Relaxed structures: P63/mmc Ti2AlC(0001) on P63mc AlN(11-20)

10 cells of Ti2AlC(0001) on 3 of AlN(11-20), with [1-100] along [1-100]; the film is strained by +1.6% and −2.3% in the plane and +0.2% along its normal. The learned potential PET-MAD placed the film on the substrate, for up to three pairs of terminations. DFT then relaxed up to 6 Å on each side of the interface, with the rest of the substrate held and the rest of the film rigid, and the same atoms of each slab alone.

The interface (92 Al, 20 C, 72 N and 40 Ti atoms), relaxed in r2SCAN+rVV10:
224
Lattice="0 5.3721 0 -14.9154 0 0 0 0 44.8" pbc="T T F"
N -11.808 0.896 7.2
N -6.837 0.896 7.2
N -1.865 0.896 7.2
N -14.293 4.478 7.201
N -9.321 4.478 7.201
N -4.349 4.478 7.201
Al -10.046 0.734 7.371
Al -5.074 0.734 7.371
Al -0.102 0.734 7.371
Al -12.53 4.64 7.368
Al -7.559 4.64 7.368
Al -2.587 4.64 7.368
N -14.324 1.79 8.721
Al -12.428 1.804 8.683
N -9.353 1.79 8.721
Al -7.456 1.804 8.683
N -4.381 1.79 8.721
Al -2.484 1.804 8.683
N -11.838 3.582 8.719
Al -9.943 3.568 8.682
N -6.867 3.582 8.719
Al -4.971 3.568 8.682
N -1.895 3.582 8.719
Al 0.001 3.568 8.682
N -11.853 0.905 10.276
Al -9.953 0.891 10.295
N -6.881 0.905 10.276
Al -4.981 0.891 10.295
N -1.909 0.905 10.276
Al -0.009 0.891 10.295
N -14.338 4.468 10.276
Al -12.438 4.482 10.294
N -9.366 4.468 10.276
Al -7.466 4.482 10.294
N -4.395 4.468 10.276
Al -2.494 4.482 10.294
N -14.333 1.79 11.829
Al -12.438 1.794 11.831
N -9.361 1.79 11.829
Al -7.466 1.794 11.831
N -4.39 1.79 11.829
Al -2.494 1.794 11.831
N -11.848 3.582 11.828
Al -9.952 3.579 11.83
N -6.876 3.582 11.828
Al -4.98 3.579 11.83
N -1.904 3.582 11.828
Al -0.009 3.579 11.83
N -11.849 0.895 13.377
Al -9.952 0.895 13.377
N -6.878 0.895 13.377
Al -4.98 0.895 13.377
N -1.906 0.895 13.377
Al -0.008 0.895 13.377
N -14.335 4.477 13.377
Al -12.438 4.477 13.377
N -9.364 4.477 13.377
Al -7.466 4.477 13.377
N -4.392 4.477 13.377
Al -2.494 4.477 13.377
N -14.335 1.791 14.928
Al -12.438 1.791 14.928
N -9.364 1.791 14.928
Al -7.466 1.791 14.928
N -4.392 1.791 14.928
Al -2.494 1.791 14.928
N -11.849 3.581 14.928
Al -9.952 3.581 14.928
N -6.878 3.581 14.928
Al -4.98 3.581 14.928
N -1.906 3.581 14.928
Al -0.008 3.581 14.928
N -11.849 0.895 16.479
Al -9.952 0.895 16.479
N -6.878 0.895 16.479
Al -4.98 0.895 16.479
N -1.906 0.895 16.479
Al -0.008 0.895 16.479
N -14.335 4.477 16.479
Al -12.438 4.477 16.479
N -9.364 4.477 16.479
Al -7.466 4.477 16.479
N -4.392 4.477 16.479
Al -2.494 4.477 16.479
N -14.335 1.791 18.029
Al -12.438 1.791 18.029
N -9.364 1.791 18.029
Al -7.466 1.791 18.029
N -4.392 1.791 18.029
Al -2.494 1.791 18.029
N -11.849 3.581 18.029
Al -9.952 3.581 18.029
N -6.878 3.581 18.029
Al -4.98 3.581 18.029
N -1.906 3.581 18.029
Al -0.008 3.581 18.029
Al -14.911 0.89 19.591
N -11.841 0.886 19.573
Al -9.943 0.895 19.599
N -6.876 0.904 19.584
Al -4.98 0.902 19.585
N -1.894 0.887 19.568
N -14.322 4.473 19.568
Al -12.424 4.467 19.581
N -9.354 4.474 19.584
Al -7.46 4.481 19.597
N -4.391 4.485 19.57
Al -2.493 4.473 19.578
Al -12.412 1.765 21.129
Al -7.462 1.805 21.132
N -4.381 1.808 21.134
Al -2.488 1.78 21.104
N -11.829 3.554 21.12
Al -9.934 3.579 21.136
Al -4.98 3.593 21.111
N -1.891 3.56 21.12
Al -0.001 3.566 21.091
N -14.317 1.78 21.169
N -9.355 1.782 21.178
N -6.874 3.6 21.177
N -11.816 0.818 22.648
N -1.879 0.84 22.615
N -14.313 4.48 22.612
N -4.353 4.529 22.609
N -6.844 0.917 22.663
Al -4.96 0.937 22.711
Al -0.003 0.885 22.74
Al -12.424 4.411 22.687
Al -2.47 4.437 22.691
N -9.332 4.473 22.689
Al -9.908 0.894 22.781
Al -7.433 4.499 22.779
Al -2.491 1.669 24.142
Al -0.023 3.601 24.089
Al -12.459 1.662 24.168
Al -7.352 1.858 24.185
N -11.897 3.427 24.176
N -1.9 3.498 24.236
Al -10.026 3.571 24.171
Al -4.835 3.686 24.159
N -4.384 1.834 24.282
N -14.396 1.71 24.421
N -9.267 1.774 24.387
N -6.801 3.674 24.383
Ti -4.3 0.37 26.209
Ti -7.297 0.177 26.326
Ti -1.303 0.243 26.284
Ti -13.32 0.264 26.309
Ti -10.281 0.325 26.269
Ti -8.792 2.92 26.346
Ti -5.869 2.88 26.295
Ti -11.743 3.038 26.297
Ti -2.869 3.035 26.257
Ti -14.73 2.871 26.423
C -1.356 2.043 27.428
C -4.316 2.071 27.439
C -8.804 4.734 27.442
C -5.794 4.728 27.4
C -11.771 4.781 27.413
C -2.837 4.771 27.39
C -13.235 2.041 27.47
C -7.309 2.004 27.494
C -10.288 2.066 27.456
C -14.763 4.714 27.51
Ti -14.768 1.131 28.625
Ti -8.798 1.138 28.609
Ti -5.8 1.129 28.596
Ti -11.766 1.156 28.612
Ti -2.83 1.154 28.587
Ti -13.247 3.849 28.62
Ti -7.293 3.823 28.606
Ti -1.363 3.837 28.596
Ti -10.286 3.855 28.61
Ti -4.325 3.86 28.58
Al -13.267 0.221 30.869
Al -10.283 0.221 30.869
Al -7.3 0.221 30.869
Al -4.317 0.221 30.869
Al -1.334 0.221 30.869
Al -14.758 2.907 30.869
Al -11.775 2.907 30.869
Al -8.792 2.907 30.869
Al -5.809 2.907 30.869
Al -2.826 2.907 30.869
Ti -14.757 1.127 33.122
Ti -11.774 1.127 33.122
Ti -8.79 1.127 33.122
Ti -5.807 1.127 33.122
Ti -2.824 1.127 33.122
Ti -13.265 3.813 33.122
Ti -10.282 3.813 33.122
Ti -7.299 3.813 33.122
Ti -4.316 3.813 33.122
Ti -1.333 3.813 33.122
C -13.265 2.026 34.271
C -10.282 2.026 34.271
C -7.299 2.026 34.271
C -4.316 2.026 34.271
C -1.333 2.026 34.271
C -14.757 4.712 34.271
C -11.774 4.712 34.271
C -8.791 4.712 34.271
C -5.808 4.712 34.271
C -2.825 4.712 34.271
Ti -13.265 0.239 35.435
Ti -10.282 0.239 35.435
Ti -7.299 0.239 35.435
Ti -4.316 0.239 35.435
Ti -1.333 0.239 35.435
Ti -14.757 2.925 35.435
Ti -11.773 2.925 35.435
Ti -8.79 2.925 35.435
Ti -5.807 2.925 35.435
Ti -2.824 2.925 35.435
Al -14.753 1.155 37.673
Al -11.77 1.155 37.673
Al -8.787 1.155 37.673
Al -5.804 1.155 37.673
Al -2.82 1.155 37.673
Al -13.261 3.841 37.673
Al -10.278 3.841 37.673
Al -7.295 3.841 37.673
Al -4.312 3.841 37.673
Al -1.329 3.841 37.673

The strained slab of P63/mmc Ti2AlC(0001) alone (20 Al, 20 C and 40 Ti atoms), relaxed in r2SCAN+rVV10:
80
Lattice="0 5.3721 0 -14.9154 0 0 0 0 25.6" pbc="T T F"
Ti -13.171 0.237 7.114
Ti -10.188 0.237 7.114
Ti -7.204 0.237 7.114
Ti -4.221 0.237 7.114
Ti -1.238 0.237 7.114
Ti -14.662 2.923 7.114
Ti -11.679 2.923 7.114
Ti -8.696 2.923 7.114
Ti -5.713 2.923 7.114
Ti -2.73 2.923 7.114
C -13.171 2.021 8.24
C -10.187 2.021 8.24
C -7.204 2.021 8.24
C -4.221 2.021 8.24
C -1.238 2.021 8.24
C -14.662 4.707 8.24
C -11.679 4.707 8.24
C -8.696 4.707 8.24
C -5.713 4.707 8.24
C -2.73 4.707 8.24
Ti -14.662 1.123 9.411
Ti -11.679 1.123 9.411
Ti -8.696 1.123 9.411
Ti -5.713 1.123 9.411
Ti -2.73 1.123 9.411
Ti -13.171 3.809 9.411
Ti -10.188 3.809 9.411
Ti -7.204 3.809 9.411
Ti -4.221 3.809 9.411
Ti -1.238 3.809 9.411
Al -13.171 0.195 11.683
Al -10.188 0.195 11.683
Al -7.205 0.195 11.683
Al -4.222 0.195 11.683
Al -1.239 0.195 11.683
Al -14.662 2.881 11.683
Al -11.679 2.881 11.683
Al -8.696 2.881 11.683
Al -5.713 2.881 11.683
Al -2.73 2.881 11.683
Ti -14.661 1.101 13.936
Ti -11.678 1.101 13.936
Ti -8.695 1.101 13.936
Ti -5.712 1.101 13.936
Ti -2.729 1.101 13.936
Ti -13.17 3.787 13.936
Ti -10.186 3.787 13.936
Ti -7.203 3.787 13.936
Ti -4.22 3.787 13.936
Ti -1.237 3.787 13.936
C -13.17 2 15.085
C -10.187 2 15.085
C -7.204 2 15.085
C -4.221 2 15.085
C -1.237 2 15.085
C -14.661 4.686 15.085
C -11.678 4.686 15.085
C -8.695 4.686 15.085
C -5.712 4.686 15.085
C -2.729 4.686 15.085
Ti -13.169 0.213 16.25
Ti -10.186 0.213 16.25
Ti -7.203 0.213 16.25
Ti -4.22 0.213 16.25
Ti -1.237 0.213 16.25
Ti -14.661 2.899 16.25
Ti -11.678 2.899 16.25
Ti -8.695 2.899 16.25
Ti -5.712 2.899 16.25
Ti -2.729 2.899 16.25
Al -14.657 1.129 18.487
Al -11.674 1.129 18.487
Al -8.691 1.129 18.487
Al -5.708 1.129 18.487
Al -2.725 1.129 18.487
Al -13.166 3.815 18.487
Al -10.183 3.815 18.487
Al -7.199 3.815 18.487
Al -4.216 3.815 18.487
Al -1.233 3.815 18.487

The interface (92 Al, 20 C, 72 N and 40 Ti atoms), relaxed in r2SCAN+rVV10:
224
Lattice="0 5.3721 0 -14.9154 0 0 0 0 44.8" pbc="T T F"
N -11.808 0.896 7.176
N -6.837 0.896 7.176
N -1.865 0.896 7.176
N -14.293 4.478 7.177
N -9.321 4.478 7.177
N -4.349 4.478 7.177
Al -10.046 0.734 7.347
Al -5.074 0.734 7.347
Al -0.102 0.734 7.347
Al -12.53 4.64 7.344
Al -7.559 4.64 7.344
Al -2.587 4.64 7.344
N -14.324 1.79 8.697
Al -12.428 1.804 8.659
N -9.353 1.79 8.697
Al -7.456 1.804 8.659
N -4.381 1.79 8.697
Al -2.484 1.804 8.659
N -11.838 3.582 8.695
Al -9.943 3.568 8.658
N -6.867 3.582 8.695
Al -4.971 3.568 8.658
N -1.895 3.582 8.695
Al 0.001 3.568 8.658
N -11.853 0.905 10.252
Al -9.953 0.891 10.271
N -6.881 0.905 10.252
Al -4.981 0.891 10.271
N -1.909 0.905 10.252
Al -0.009 0.891 10.271
N -14.338 4.468 10.251
Al -12.438 4.482 10.27
N -9.366 4.468 10.251
Al -7.466 4.482 10.27
N -4.395 4.468 10.251
Al -2.494 4.482 10.27
N -14.333 1.79 11.804
Al -12.438 1.794 11.806
N -9.361 1.79 11.804
Al -7.466 1.794 11.806
N -4.39 1.79 11.804
Al -2.494 1.794 11.806
N -11.848 3.582 11.804
Al -9.952 3.579 11.806
N -6.876 3.582 11.804
Al -4.98 3.579 11.806
N -1.904 3.582 11.804
Al -0.009 3.579 11.806
N -11.849 0.895 13.353
Al -9.952 0.895 13.353
N -6.878 0.895 13.353
Al -4.98 0.895 13.353
N -1.906 0.895 13.353
Al -0.008 0.895 13.353
N -14.335 4.477 13.353
Al -12.438 4.477 13.353
N -9.364 4.477 13.353
Al -7.466 4.477 13.353
N -4.392 4.477 13.353
Al -2.494 4.477 13.353
N -14.335 1.791 14.904
Al -12.438 1.791 14.904
N -9.364 1.791 14.904
Al -7.466 1.791 14.904
N -4.392 1.791 14.904
Al -2.494 1.791 14.904
N -11.849 3.581 14.904
Al -9.952 3.581 14.904
N -6.878 3.581 14.904
Al -4.98 3.581 14.904
N -1.906 3.581 14.904
Al -0.008 3.581 14.904
N -11.849 0.895 16.454
Al -9.952 0.895 16.454
N -6.878 0.895 16.454
Al -4.98 0.895 16.454
N -1.906 0.895 16.454
Al -0.008 0.895 16.454
N -14.335 4.477 16.454
Al -12.438 4.477 16.454
N -9.364 4.477 16.454
Al -7.466 4.477 16.454
N -4.392 4.477 16.454
Al -2.494 4.477 16.454
N -14.335 1.791 18.005
Al -12.438 1.791 18.005
N -9.364 1.791 18.005
Al -7.466 1.791 18.005
N -4.392 1.791 18.005
Al -2.494 1.791 18.005
N -11.849 3.581 18.005
Al -9.952 3.581 18.005
N -6.878 3.581 18.005
Al -4.98 3.581 18.005
N -1.906 3.581 18.005
Al -0.008 3.581 18.005
N -11.846 0.9 19.558
Al -9.95 0.899 19.563
N -6.88 0.893 19.552
Al -4.981 0.892 19.562
N -1.907 0.899 19.552
Al -0.01 0.896 19.551
N -14.336 4.479 19.552
Al -12.437 4.479 19.569
N -9.364 4.479 19.553
Al -7.466 4.475 19.557
N -4.391 4.473 19.557
Al -2.493 4.48 19.564
N -14.332 1.797 21.088
Al -12.44 1.8 21.106
N -9.365 1.794 21.122
Al -7.462 1.788 21.105
N -4.393 1.78 21.115
Al -2.5 1.804 21.098
N -11.848 3.593 21.132
Al -9.955 3.584 21.099
N -6.878 3.577 21.104
Al -4.983 3.57 21.104
N -1.907 3.595 21.129
Al -0.004 3.583 21.104
N -6.844 0.877 22.635
N -1.895 0.905 22.626
Al -0.014 0.889 22.626
N -14.306 4.49 22.637
N -9.351 4.509 22.63
N -11.866 0.91 22.663
Al -9.981 0.905 22.681
Al -4.948 0.874 22.695
Al -12.414 4.49 22.722
Al -7.462 4.48 22.659
N -4.407 4.453 22.664
Al -2.516 4.503 22.69
N -14.419 1.819 24.148
Al -9.882 3.568 24.131
Al -7.47 1.744 24.155
Al -12.501 1.82 24.188
N -9.351 1.786 24.201
N -4.272 1.783 24.193
Al -2.388 1.854 24.171
N -6.955 3.54 24.191
Al -5.037 3.52 24.178
N -11.747 3.565 24.235
Al -0.015 3.625 24.161
N -1.896 3.676 24.259
Al -0.092 1.325 25.962
Al -2.076 4.626 25.98
Al -4.13 1.28 26.067
Al -9.514 1.363 26.073
Al -7.589 3.926 26.051
Al -11.568 3.753 26.193
Al -12.212 1.005 26.532
Al -6.79 1.089 26.512
Al -14.186 4.144 26.526
Al -4.832 4.081 26.578
Ti -2.062 2.292 28.445
Ti -9.522 4.927 28.38
Ti -13.971 2.246 28.51
Ti -5.062 2.241 28.536
Ti -8.025 2.26 28.545
Ti -11.003 2.239 28.551
Ti -12.517 4.885 28.598
Ti -6.523 4.901 28.588
Ti -3.529 4.991 28.587
Ti -0.583 4.995 28.587
C -9.516 3.161 29.647
C -10.993 0.444 29.674
C -13.996 0.468 29.719
C -8.042 0.455 29.665
C -5.039 0.465 29.723
C -2.057 0.53 29.683
C -12.497 3.118 29.716
C -6.538 3.13 29.713
C -3.54 3.166 29.668
C -0.576 3.167 29.655
Ti -12.491 1.348 30.845
Ti -9.515 1.349 30.809
Ti -6.546 1.354 30.846
Ti -3.545 1.399 30.837
Ti -0.57 1.404 30.832
Ti -14.004 4.04 30.848
Ti -10.986 4.047 30.824
Ti -8.048 4.057 30.822
Ti -2.056 4.064 30.824
Ti -5.032 4.043 30.85
Al -13.992 2.295 33.112
Al -11.009 2.295 33.112
Al -8.026 2.295 33.112
Al -5.043 2.295 33.112
Al -2.06 2.295 33.112
Al -12.501 4.981 33.112
Al -9.517 4.981 33.112
Al -6.534 4.981 33.112
Al -3.551 4.981 33.112
Al -0.568 4.981 33.112
Ti -12.498 1.384 35.373
Ti -9.514 1.384 35.373
Ti -6.531 1.384 35.373
Ti -3.548 1.384 35.373
Ti -0.565 1.384 35.373
Ti -13.989 4.07 35.373
Ti -11.006 4.07 35.373
Ti -8.023 4.07 35.373
Ti -5.04 4.07 35.373
Ti -2.057 4.07 35.373
C -13.989 0.483 36.524
C -11.006 0.483 36.524
C -8.023 0.483 36.524
C -5.04 0.483 36.524
C -2.057 0.483 36.524
C -12.498 3.169 36.524
C -9.515 3.169 36.524
C -6.532 3.169 36.524
C -3.549 3.169 36.524
C -0.566 3.169 36.524
Ti -13.991 2.271 37.679
Ti -11.008 2.271 37.679
Ti -8.025 2.271 37.679
Ti -5.042 2.271 37.679
Ti -2.058 2.271 37.679
Ti -12.499 4.957 37.679
Ti -9.516 4.957 37.679
Ti -6.533 4.957 37.679
Ti -3.55 4.957 37.679
Ti -0.567 4.957 37.679

The strained slab of P63/mmc Ti2AlC(0001) alone (20 Al, 20 C and 40 Ti atoms), relaxed in r2SCAN+rVV10:
80
Lattice="0 5.3721 0 -14.9154 0 0 0 0 25.6" pbc="T T F"
Al -12.502 1.362 7.107
Al -9.519 1.362 7.107
Al -6.536 1.362 7.107
Al -3.553 1.362 7.107
Al -0.57 1.362 7.107
Al -13.994 4.048 7.107
Al -11.011 4.048 7.107
Al -8.027 4.048 7.107
Al -5.044 4.048 7.107
Al -2.061 4.048 7.107
Ti -13.995 2.272 9.338
Ti -11.012 2.272 9.338
Ti -8.028 2.272 9.338
Ti -5.045 2.272 9.338
Ti -2.062 2.272 9.338
Ti -12.503 4.958 9.338
Ti -9.52 4.958 9.338
Ti -6.537 4.958 9.338
Ti -3.554 4.958 9.338
Ti -0.571 4.958 9.338
C -13.995 0.483 10.501
C -11.012 0.483 10.501
C -8.029 0.483 10.501
C -5.046 0.483 10.501
C -2.062 0.483 10.501
C -12.503 3.17 10.501
C -9.52 3.17 10.501
C -6.537 3.17 10.501
C -3.554 3.17 10.501
C -0.571 3.17 10.501
Ti -12.503 1.384 11.64
Ti -9.52 1.384 11.64
Ti -6.537 1.384 11.64
Ti -3.554 1.384 11.64
Ti -0.571 1.384 11.64
Ti -13.995 4.07 11.64
Ti -11.012 4.07 11.64
Ti -8.029 4.07 11.64
Ti -5.046 4.07 11.64
Ti -2.063 4.07 11.64
Al -13.998 2.304 13.918
Al -11.015 2.304 13.918
Al -8.032 2.304 13.918
Al -5.049 2.304 13.918
Al -2.066 2.304 13.918
Al -12.506 4.99 13.918
Al -9.523 4.99 13.918
Al -6.54 4.99 13.918
Al -3.557 4.99 13.918
Al -0.574 4.99 13.918
Ti -12.503 1.393 16.179
Ti -9.52 1.393 16.179
Ti -6.537 1.393 16.179
Ti -3.554 1.393 16.179
Ti -0.571 1.393 16.179
Ti -13.995 4.079 16.179
Ti -11.012 4.079 16.179
Ti -8.029 4.079 16.179
Ti -5.046 4.079 16.179
Ti -2.063 4.079 16.179
C -13.995 0.492 17.33
C -11.012 0.492 17.33
C -8.029 0.492 17.33
C -5.046 0.492 17.33
C -2.063 0.492 17.33
C -12.504 3.178 17.33
C -9.521 3.178 17.33
C -6.538 3.178 17.33
C -3.554 3.178 17.33
C -0.571 3.178 17.33
Ti -13.997 2.281 18.485
Ti -11.014 2.281 18.485
Ti -8.03 2.281 18.485
Ti -5.047 2.281 18.485
Ti -2.064 2.281 18.485
Ti -12.505 4.967 18.485
Ti -9.522 4.967 18.485
Ti -6.539 4.967 18.485
Ti -3.556 4.967 18.485
Ti -0.573 4.967 18.485
